Crystal record: ZnCd2In3P3Se3 (Cm)

This crystal was derived from CdInPSe (R3m; itself a constructed crystal) by replacing 33.3% of the Cd by Zn in an ordered pattern.

PBEsol: plane-wave DFT (VASP), gave the structure
G0W0@PBEsol: many-body GW (VASP), at the PBEsol geometry
PET-MAD-S 1.6: machine-learned potential, relaxed for itself

Computing times, on virtual CPUs of a shared Intel Xeon server
Method | k-points | One run
PBEsol (VASP) | 4×4×4 | not given
r2SCAN (GPAW) | 4×4×4 | 8.8 min on 8 CPUs
MN15-L (VASP) | 4×4×4 | not given
M06-HF (VASP) | 2×2×2 | not given
HSE06 (VASP) | 2×2×2 | not given
G0W0@PBEsol (VASP) | 2×2×2 | not given
PET-MAD-S 1.6 | n/a | under 1 s on 1 CPU
One run is the wall time to compute the 12-atom cell from scratch, at fixed geometry with those k-points, plus any analysis of its bands, orbitals and charges, which differs between methods. Semilocal runs correct the energies, forces and stresses of HSE06 (VASP) for a coarse k-mesh, and a single run's time leaves them out.

The G0W0@PBEsol gap is rough, as its basis and k-mesh aren't fully converged. The formation energy's elemental references include orthorhombic P.

The crystal is monoclinic (Cm). Its primitive cell in POSCAR format:
ZnCd2In3P3Se3
1.0
-0.0019 7.2265 -0.0015
6.2554 3.6116 -0.003
-2.0827 -1.2024 -6.8379
P Se Zn Cd In
3 3 1 2 3
Direct
0.6644 0.7882 0.3655
0 0.1151 0.3419
0.3356 0.4526 0.3655
0.314 0.9552 0.8586
0.686 0.2692 0.8586
0 0.6361 0.8597
0 0.9994 0.9977
0.3351 0.3327 0.9984
0.6649 0.6679 0.9984
0.3273 0.8267 0.4713
0.6727 0.154 0.4713
0 0.4889 0.4713

Property | PBEsol | G0W0@PBEsol | PET-MAD-S 1.6
Band gap (eV) | 0.59 | 1.24 | n/a
Formation energy (eV/atom) | −0.384 | n/a | −0.568
Volume per atom (Å³) | 25.77 | n/a | 26.17
Bulk modulus (GPa) | 61 | n/a | 58

In PBEsol the gap is direct in this ordered cell; the valence edge is mainly P p and Se p. M06-HF typically makes a semiconductor's gap 4.5 eV too wide. The hybrid M06-HF in the program VASP disagrees on the band gap, giving 6.14 eV.

At 0 K, PBEsol finds no imaginary vibration at the zone centre.